Relaxed structures: Fm-3m TiC(100) on C2/m Nb6C5(021)

8 cells of TiC(100) on 2 of Nb6C5(021), with [03-1] along [1-12]; the film is strained by +3.1% and −0.7% in the plane and −0.4% along its normal. The learned potential PET-MAD placed the film on the substrate, for up to three pairs of terminations. DFT then relaxed up to 6 Å on each side of the interface, with the rest of the substrate held and the rest of the film rigid, and the same atoms of each slab alone.

The interface (88 C, 48 Nb and 48 Ti atoms), relaxed in r2SCAN+rVV10:
184
Lattice="-0.8968 6.997 0 -10.9558 0 0 0 0 40.32" pbc="T T F"
Nb -6.242 4.841 7.286
Nb -0.764 4.841 7.286
C -10.903 2.967 7.414
C -5.425 2.967 7.414
Nb -10.083 0.995 7.879
Nb -4.605 0.995 7.879
C -10.087 5.892 7.896
C -4.609 5.892 7.896
Nb -9.21 3.814 8.419
Nb -3.733 3.814 8.419
C -8.304 1.79 8.498
C -2.826 1.79 8.498
Nb -8.399 6.779 8.867
Nb -2.921 6.779 8.867
C -7.298 4.778 9.094
C -1.821 4.778 9.094
Nb -6.509 2.748 9.372
Nb -1.031 2.748 9.372
Nb -10.954 5.673 10.08
Nb -5.476 5.673 10.08
C -10.072 3.725 10.303
C -4.594 3.725 10.303
Nb -9.099 1.745 10.676
Nb -3.621 1.745 10.676
C -9.133 6.673 10.85
C -3.655 6.673 10.85
Nb -8.16 4.69 11.098
Nb -2.682 4.69 11.098
C -7.327 2.633 11.463
C -1.849 2.633 11.463
Nb -6.459 0.58 11.821
Nb -0.981 0.58 11.821
C -6.404 5.587 12.059
C -0.926 5.587 12.059
Nb -11.06 3.528 12.277
Nb -5.582 3.528 12.277
C -10.059 1.552 12.63
C -4.581 1.552 12.63
Nb -10.092 6.608 12.863
Nb -4.614 6.608 12.863
Nb -8.184 2.43 13.553
Nb -2.706 2.43 13.553
C -7.32 0.489 13.786
C -1.842 0.489 13.786
Nb -7.208 5.52 14.128
Nb -1.73 5.52 14.128
C -6.399 3.462 14.356
C -0.921 3.462 14.356
Nb -10.923 1.481 14.584
Nb -5.445 1.481 14.584
C -10.956 6.414 14.951
C -5.478 6.414 14.951
Nb -4.628 4.343 15.332
Nb -10.091 4.351 15.326
C -9.138 2.37 15.532
C -3.673 2.373 15.525
Nb -8.322 0.307 15.792
Nb -2.862 0.316 15.772
C -8.224 5.346 16.131
C -2.755 5.347 16.102
Nb -1.912 3.397 16.32
Nb -7.38 3.404 16.355
Nb -6.346 6.242 17.03
Nb -0.865 6.245 16.99
C -10.973 4.285 17.238
C -5.516 4.285 17.279
Nb -9.925 2.272 17.559
Nb -4.464 2.287 17.563
C -9.124 0.255 17.918
C -3.682 0.257 17.904
Nb -9.015 5.32 18.134
Nb -3.582 5.318 18.069
C -2.746 3.204 18.36
C -8.229 3.192 18.474
Nb -1.902 1.185 18.899
Nb -7.386 1.183 19.054
Nb -0.979 4.095 19.081
C -1.872 6.138 19.061
C -7.253 6.2 19.127
Nb -6.441 4.093 19.197
C -11.041 2.083 19.569
C -5.472 2.142 19.607
Nb -10.244 0.118 19.776
Nb -4.647 0.214 19.888
Nb -9.496 3.187 20.313
Nb -3.781 3.379 20.287
C -8.45 1.215 20.986
C -2.337 1.71 20.953
C -0.842 6.137 22.099
C -5.185 6.918 22.149
C -1.738 1.659 22.227
C -3.399 4.297 22.209
C -7.623 5.12 22.24
C -10.105 3.437 22.322
Ti -1.286 3.892 22.329
Ti -2.995 6.464 22.269
Ti -6.333 0.353 22.418
C -8.391 0.804 22.352
Ti -10.504 1.255 22.423
C -5.875 2.586 22.377
Ti -5.538 4.746 22.372
Ti -9.712 5.582 22.391
Ti -3.893 2.027 22.54
Ti -7.906 3.014 22.503
C -10.546 1.246 24.447
C -1.294 3.888 24.397
C -9.734 5.612 24.433
C -2.996 6.482 24.375
C -6.315 0.347 24.46
Ti -8.424 0.808 24.488
Ti -1.715 1.674 24.465
C -3.807 2.101 24.525
C -8.008 3 24.515
Ti -10.137 3.441 24.497
Ti -3.398 4.324 24.479
C -5.503 4.757 24.459
Ti -7.615 5.181 24.535
Ti -0.886 6.062 24.473
Ti -5.108 6.894 24.507
Ti -5.907 2.564 24.559
Ti -6.322 0.368 26.637
C -8.435 0.808 26.618
Ti -10.543 1.248 26.619
C -1.693 1.685 26.598
Ti -3.792 2.117 26.64
C -5.909 2.558 26.632
Ti -8.033 2.989 26.639
C -10.143 3.432 26.613
Ti -1.292 3.868 26.616
C -3.391 4.314 26.599
Ti -5.499 4.749 26.636
C -7.624 5.185 26.613
Ti -9.738 5.622 26.63
C -0.889 6.061 26.582
Ti -2.991 6.494 26.618
C -5.101 6.925 26.606
C -6.318 0.371 28.772
Ti -8.43 0.81 28.765
C -10.539 1.246 28.772
Ti -1.695 1.684 28.765
C -3.804 2.12 28.772
Ti -5.915 2.559 28.765
C -8.024 2.995 28.772
Ti -10.136 3.433 28.765
C -1.289 3.87 28.772
Ti -3.4 4.308 28.765
C -5.509 4.744 28.772
Ti -7.621 5.183 28.765
C -9.73 5.619 28.772
Ti -0.886 6.057 28.765
C -2.995 6.494 28.772
Ti -5.106 6.932 28.765
Ti -6.32 0.372 30.901
C -8.43 0.808 30.915
Ti -10.541 1.247 30.901
C -1.695 1.682 30.915
Ti -3.805 2.122 30.901
C -5.915 2.557 30.915
Ti -8.026 2.996 30.901
C -10.136 3.431 30.915
Ti -1.291 3.871 30.901
C -3.401 4.306 30.915
Ti -5.511 4.746 30.901
C -7.621 5.181 30.915
Ti -9.732 5.62 30.901
C -0.886 6.055 30.915
Ti -2.996 6.495 30.901
C -5.107 6.93 30.915
Ti -8.43 0.807 32.978
Ti -1.695 1.682 32.978
Ti -5.915 2.557 32.978
Ti -10.136 3.431 32.978
Ti -3.401 4.306 32.978
Ti -7.621 5.18 32.978
Ti -0.886 6.055 32.978
Ti -5.106 6.93 32.978
C -6.319 0.372 33.074
C -10.54 1.246 33.074
C -3.805 2.121 33.074
C -8.025 2.996 33.074
C -1.29 3.87 33.074
C -5.511 4.745 33.074
C -9.731 5.619 33.074
C -2.996 6.494 33.074

The strained slab of Fm-3m TiC(100) alone (48 C and 48 Ti atoms), relaxed in r2SCAN+rVV10:
96
Lattice="-0.8968 6.997 0 -10.9558 0 0 0 0 24" pbc="T T F"
C -8.446 0.845 6.611
C -1.711 1.72 6.611
C -5.931 2.595 6.611
C -10.152 3.469 6.611
C -3.416 4.344 6.611
C -7.637 5.219 6.611
C -0.902 6.093 6.611
C -5.122 6.968 6.611
Ti -6.336 0.407 6.707
Ti -10.556 1.282 6.707
Ti -3.821 2.157 6.707
Ti -8.042 3.031 6.707
Ti -1.306 3.906 6.707
Ti -5.527 4.78 6.707
Ti -9.747 5.655 6.707
Ti -3.012 6.53 6.707
C -6.336 0.408 8.765
Ti -8.446 0.845 8.795
C -10.556 1.282 8.765
Ti -1.711 1.72 8.795
C -3.821 2.157 8.765
Ti -5.931 2.594 8.795
C -8.041 3.031 8.765
Ti -10.152 3.469 8.795
C -1.306 3.906 8.765
Ti -3.417 4.344 8.795
C -5.527 4.781 8.765
Ti -7.637 5.218 8.795
C -9.747 5.655 8.765
Ti -0.902 6.093 8.795
C -3.012 6.53 8.765
Ti -5.122 6.967 8.795
Ti -6.335 0.408 10.93
C -8.446 0.845 10.915
Ti -10.556 1.282 10.93
C -1.71 1.72 10.915
Ti -3.821 2.157 10.93
C -5.931 2.594 10.915
Ti -8.041 3.031 10.93
C -10.152 3.469 10.915
Ti -1.306 3.906 10.93
C -3.416 4.343 10.915
Ti -5.527 4.781 10.93
C -7.637 5.218 10.915
Ti -9.747 5.655 10.93
C -0.901 6.093 10.915
Ti -3.012 6.53 10.93
C -5.122 6.967 10.915
C -6.335 0.407 13.08
Ti -8.446 0.846 13.073
C -10.555 1.282 13.08
Ti -1.711 1.72 13.073
C -3.82 2.156 13.08
Ti -5.931 2.595 13.073
C -8.04 3.031 13.08
Ti -10.152 3.47 13.073
C -1.305 3.906 13.08
Ti -3.416 4.344 13.073
C -5.526 4.78 13.08
Ti -7.637 5.219 13.073
C -9.746 5.655 13.08
Ti -0.902 6.093 13.073
C -3.011 6.529 13.08
Ti -5.122 6.968 13.073
Ti -6.336 0.408 15.209
C -8.446 0.844 15.223
Ti -10.557 1.283 15.209
C -1.711 1.718 15.223
Ti -3.821 2.158 15.209
C -5.932 2.593 15.223
Ti -8.042 3.032 15.209
C -10.152 3.467 15.223
Ti -1.307 3.907 15.209
C -3.417 4.342 15.223
Ti -5.527 4.782 15.209
C -7.637 5.217 15.223
Ti -9.748 5.656 15.209
C -0.902 6.091 15.223
Ti -3.013 6.531 15.209
C -5.123 6.966 15.223
Ti -8.446 0.843 17.286
Ti -1.711 1.718 17.286
Ti -5.931 2.593 17.286
Ti -10.152 3.467 17.286
Ti -3.417 4.342 17.286
Ti -7.637 5.216 17.286
Ti -0.902 6.091 17.286
Ti -5.122 6.966 17.286
C -6.335 0.408 17.382
C -10.556 1.282 17.382
C -3.821 2.157 17.382
C -8.041 3.031 17.382
C -1.306 3.906 17.382
C -5.527 4.781 17.382
C -9.747 5.655 17.382
C -3.012 6.53 17.382

The interface (88 C, 48 Nb and 48 Ti atoms), relaxed in r2SCAN+rVV10:
184
Lattice="-0.8968 6.997 0 -10.9558 0 0 0 0 40.32" pbc="T T F"
Nb -10.761 5.594 7.375
Nb -5.283 5.594 7.375
C -9.921 3.77 7.561
C -4.443 3.77 7.561
Nb -9.099 1.804 7.962
Nb -3.621 1.804 7.962
C -9.131 6.654 7.975
C -3.653 6.654 7.975
Nb -8.201 4.66 8.493
Nb -2.723 4.66 8.493
C -7.329 2.627 8.601
C -1.851 2.627 8.601
Nb -6.534 0.567 9.005
Nb -1.056 0.567 9.005
C -6.358 5.586 9.185
C -0.88 5.586 9.185
Nb -11.096 3.508 9.466
Nb -5.619 3.508 9.466
C -10.064 1.562 9.795
C -4.586 1.562 9.795
Nb -10.096 6.586 10.11
Nb -4.618 6.586 10.11
Nb -8.185 2.462 10.776
Nb -2.707 2.462 10.776
C -7.317 0.493 10.953
C -1.839 0.493 10.953
Nb -7.223 5.503 11.285
Nb -1.745 5.503 11.285
C -6.392 3.455 11.542
C -0.914 3.455 11.542
Nb -10.92 1.477 11.756
Nb -5.442 1.477 11.756
C -10.966 6.409 12.141
C -5.488 6.409 12.141
Nb -10.092 4.349 12.501
Nb -4.614 4.349 12.501
C -9.138 2.368 12.728
C -3.66 2.368 12.728
Nb -8.329 0.311 12.956
Nb -2.851 0.311 12.956
C -8.217 5.342 13.299
C -2.739 5.342 13.299
Nb -7.353 3.401 13.532
Nb -1.875 3.401 13.532
Nb -6.342 6.22 14.222
Nb -0.864 6.22 14.222
C -10.956 4.279 14.455
C -5.478 4.279 14.455
Nb -9.947 2.313 14.797
Nb -4.469 2.313 14.797
C -9.138 0.255 15.025
C -3.66 0.255 15.025
Nb -9.086 5.279 15.25
Nb -3.595 5.285 15.251
C -8.207 3.213 15.597
C -2.735 3.21 15.621
Nb -7.36 1.127 15.994
Nb -1.873 1.133 16.03
C -7.315 6.159 16.229
C -1.826 6.157 16.256
Nb -6.482 4.105 16.434
Nb -1.022 4.105 16.454
C -10.971 2.135 16.796
C -5.496 2.128 16.758
Nb -10.088 0.178 17.003
Nb -4.622 0.182 16.986
Nb -9.094 3.014 17.614
Nb -3.62 3.019 17.66
C -8.244 1.047 17.943
C -2.758 1.067 17.96
Nb -8.091 6.102 18.299
Nb -2.578 6.132 18.405
C -7.274 4.071 18.468
C -1.767 4.073 18.525
Nb -6.349 2.057 18.714
Nb -0.833 2.095 18.768
C -6.423 6.974 19.112
C -11.803 6.996 19.159
Nb -5.52 4.974 19.481
C -10.065 3.014 19.614
C -4.66 2.961 19.715
Nb -3.888 0.925 19.801
Nb -9.211 0.985 19.867
Nb -11.017 4.943 19.958
Nb -8.214 3.777 20.299
Nb -2.901 3.888 20.314
C -3.66 6.012 20.468
C -9.114 5.962 20.764
C -4.348 5.439 21.607
C -8.573 6.46 22.043
C -9.331 2.068 22.086
C -5.089 1.143 22.151
Ti -4.83 3.242 22.237
C -6.949 3.812 22.178
C -11.138 4.77 22.207
Ti -6.48 6.003 22.247
C -0.902 0.375 22.345
Ti -7.268 1.652 22.329
Ti -0.518 2.525 22.299
C -2.621 2.93 22.252
Ti -2.944 0.82 22.392
Ti -2.178 5.272 22.423
Ti -10.716 6.922 22.418
Ti -9.067 4.344 22.54
C -6.437 6.014 24.332
C -3.043 0.765 24.418
Ti -5.136 1.18 24.418
C -7.26 1.638 24.372
C -0.517 2.55 24.394
Ti -2.652 2.99 24.432
C -4.753 3.407 24.354
Ti -6.843 3.843 24.415
C -2.253 5.164 24.444
C -10.669 6.922 24.448
Ti -0.93 0.366 24.496
Ti -9.371 2.088 24.485
C -8.99 4.294 24.491
Ti -11.102 4.712 24.491
Ti -4.348 5.574 24.516
Ti -8.576 6.477 24.463
C -5.154 1.215 26.549
C -4.352 5.586 26.545
C -0.932 0.351 26.586
Ti -3.046 0.793 26.593
Ti -7.252 1.658 26.58
C -9.365 2.092 26.563
Ti -0.536 2.536 26.585
C -2.643 2.961 26.565
Ti -4.755 3.386 26.572
C -6.857 3.835 26.558
Ti -8.959 4.28 26.603
C -11.089 4.718 26.582
Ti -2.231 5.148 26.603
Ti -6.462 6.024 26.584
C -8.554 6.464 26.554
Ti -10.674 6.906 26.598
Ti -0.933 0.342 28.723
C -3.042 0.779 28.73
Ti -5.153 1.217 28.723
C -7.262 1.653 28.73
Ti -9.374 2.092 28.723
C -0.527 2.528 28.73
Ti -2.638 2.966 28.723
C -4.747 3.402 28.73
Ti -6.859 3.841 28.723
C -8.968 4.277 28.73
Ti -11.079 4.715 28.723
C -2.233 5.152 28.73
Ti -4.344 5.59 28.723
C -6.453 6.026 28.73
Ti -8.565 6.465 28.723
C -10.674 6.901 28.73
C -0.933 0.34 30.872
Ti -3.043 0.78 30.858
C -5.154 1.215 30.872
Ti -7.264 1.654 30.858
C -9.374 2.089 30.872
Ti -0.529 2.529 30.858
C -2.639 2.964 30.872
Ti -4.749 3.404 30.858
C -6.859 3.839 30.872
Ti -8.97 4.278 30.858
C -11.08 4.713 30.872
Ti -2.235 5.153 30.858
C -4.345 5.588 30.872
Ti -6.455 6.027 30.858
C -8.565 6.463 30.872
Ti -10.676 6.902 30.858
Ti -0.933 0.34 32.935
Ti -5.153 1.215 32.935
Ti -9.374 2.089 32.935
Ti -2.639 2.964 32.935
Ti -6.859 3.838 32.935
Ti -11.08 4.713 32.935
Ti -4.345 5.588 32.935
Ti -8.565 6.462 32.935
C -3.043 0.779 33.031
C -7.263 1.654 33.031
C -0.528 2.528 33.031
C -4.748 3.403 33.031
C -8.969 4.277 33.031
C -2.234 5.152 33.031
C -6.454 6.027 33.031
C -10.675 6.901 33.031

The interface (88 C, 48 Nb and 48 Ti atoms), relaxed in r2SCAN+rVV10:
184
Lattice="-0.8968 6.997 0 -10.9558 0 0 0 0 40.32" pbc="T T F"
C -7.077 4.611 7.064
C -1.599 4.611 7.064
Nb -6.302 2.847 7.388
Nb -0.824 2.847 7.388
Nb -10.917 5.625 7.997
Nb -5.439 5.625 7.997
C -10.052 3.679 8.08
C -4.574 3.679 8.08
Nb -9.142 1.721 8.621
Nb -3.664 1.721 8.621
C -9.14 6.708 8.606
C -3.663 6.708 8.606
Nb -8.21 4.697 8.796
Nb -2.732 4.697 8.796
C -7.318 2.643 9.251
C -1.84 2.643 9.251
Nb -6.511 0.549 9.637
Nb -1.033 0.549 9.637
C -6.406 5.578 9.847
C -0.928 5.578 9.847
Nb -11.077 3.539 10.19
Nb -5.599 3.539 10.19
C -10.05 1.56 10.471
C -4.572 1.56 10.471
Nb -10.093 6.593 10.757
Nb -4.615 6.593 10.757
Nb -8.17 2.45 11.391
Nb -2.692 2.45 11.391
C -7.319 0.49 11.603
C -1.841 0.49 11.603
Nb -7.213 5.52 11.941
Nb -1.735 5.52 11.941
C -6.409 3.458 12.209
C -0.931 3.458 12.209
Nb -10.918 1.473 12.417
Nb -5.44 1.473 12.417
C -10.956 6.414 12.784
C -5.478 6.414 12.784
Nb -10.092 4.349 13.152
Nb -4.614 4.349 13.152
C -9.138 2.368 13.379
C -3.66 2.368 13.379
Nb -8.329 0.311 13.607
Nb -2.851 0.311 13.607
C -8.217 5.342 13.95
C -2.739 5.342 13.95
Nb -7.353 3.401 14.183
Nb -1.875 3.401 14.183
Nb -6.342 6.22 14.872
Nb -0.864 6.22 14.872
C -10.956 4.279 15.105
C -5.478 4.279 15.105
Nb -9.935 2.305 15.457
Nb -4.462 2.325 15.454
C -9.133 0.251 15.679
C -3.658 0.254 15.669
Nb -9.085 5.27 15.907
Nb -3.604 5.273 15.9
C -8.205 3.207 16.271
C -2.729 3.209 16.267
Nb -1.884 1.136 16.632
Nb -7.358 1.13 16.673
C -7.293 6.155 16.893
C -1.818 6.151 16.877
Nb -0.979 4.092 17.045
Nb -6.468 4.085 17.054
C -10.954 2.111 17.419
C -5.496 2.126 17.444
Nb -4.596 0.21 17.645
Nb -10.062 0.165 17.665
Nb -9.06 3.058 18.347
Nb -3.615 3.087 18.367
C -8.231 1.034 18.621
C -2.744 1.057 18.568
Nb -7.98 6.042 18.93
Nb -2.569 6.024 18.881
C -7.246 4.064 19.234
Nb -0.914 2.038 19.302
C -1.845 4.014 19.251
Nb -6.421 2.079 19.409
C -6.308 6.933 19.703
C -0.932 6.898 19.808
Nb -11.125 4.734 20.241
Nb -5.416 4.858 20.184
C -10.073 2.942 20.279
C -4.664 2.9 20.281
Nb -9.392 1.006 20.491
Nb -3.791 1.077 20.45
C -9.074 5.738 22.237
C -7.347 3.027 22.42
C -0.633 4.051 22.381
C -4.88 4.827 22.361
C -5.572 0.47 22.499
C -3.096 2.076 22.45
Ti -5.234 2.641 22.514
Ti -9.447 3.47 22.47
Ti -2.693 4.408 22.542
C -9.839 1.275 22.564
Ti -1.044 1.668 22.58
Ti -7.006 5.283 22.575
C -2.336 6.535 22.583
Ti -7.651 0.886 22.665
Ti -11.19 6.165 22.692
Ti -4.409 6.903 22.752
C -1.009 1.756 24.632
C -5.221 2.638 24.65
C -9.456 3.508 24.615
C -2.724 4.351 24.613
C -6.957 5.238 24.631
Ti -5.627 0.443 24.726
C -7.724 0.875 24.674
Ti -9.845 1.335 24.698
Ti -3.124 2.196 24.673
Ti -7.34 3.076 24.685
Ti -0.595 3.926 24.661
Ti -4.844 4.765 24.698
Ti -9.055 5.669 24.728
C -11.145 6.117 24.691
Ti -2.312 6.539 24.742
C -4.428 6.964 24.724
C -5.632 0.432 26.817
Ti -7.746 0.877 26.837
C -9.857 1.314 26.82
Ti -1.009 1.755 26.823
C -3.118 2.183 26.806
Ti -5.228 2.623 26.822
C -7.343 3.057 26.8
Ti -9.456 3.49 26.822
C -0.607 3.924 26.8
Ti -2.711 4.356 26.826
C -4.828 4.795 26.806
Ti -6.937 5.236 26.835
C -9.045 5.678 26.8
Ti -11.158 6.116 26.838
C -2.31 6.546 26.819
Ti -4.423 6.987 26.845
Ti -5.636 0.431 28.967
C -7.745 0.867 28.974
Ti -9.856 1.305 28.967
C -1.01 1.742 28.974
Ti -3.121 2.18 28.967
C -5.23 2.616 28.974
Ti -7.342 3.055 28.967
C -9.451 3.491 28.974
Ti -0.606 3.929 28.967
C -2.715 4.366 28.974
Ti -4.827 4.804 28.967
C -6.936 5.24 28.974
Ti -9.047 5.678 28.967
C -11.156 6.115 28.974
Ti -2.312 6.553 28.967
C -4.421 6.989 28.974
C -5.636 0.429 31.117
Ti -7.747 0.868 31.102
C -9.857 1.303 31.117
Ti -1.011 1.743 31.102
C -3.122 2.178 31.117
Ti -5.232 2.617 31.102
C -7.342 3.053 31.117
Ti -9.452 3.492 31.102
C -0.607 3.927 31.117
Ti -2.717 4.367 31.102
C -4.827 4.802 31.117
Ti -6.938 5.241 31.102
C -9.048 5.677 31.117
Ti -11.158 6.116 31.102
C -2.312 6.551 31.117
Ti -4.423 6.991 31.102
Ti -5.636 0.429 33.18
Ti -9.857 1.303 33.18
Ti -3.121 2.178 33.18
Ti -7.342 3.052 33.18
Ti -0.607 3.927 33.18
Ti -4.827 4.802 33.18
Ti -9.048 5.676 33.18
Ti -2.312 6.551 33.18
C -7.746 0.868 33.275
C -1.011 1.742 33.275
C -5.231 2.617 33.275
C -9.452 3.491 33.275
C -2.716 4.366 33.275
C -6.937 5.241 33.275
C -11.158 6.115 33.275
C -4.422 6.99 33.275
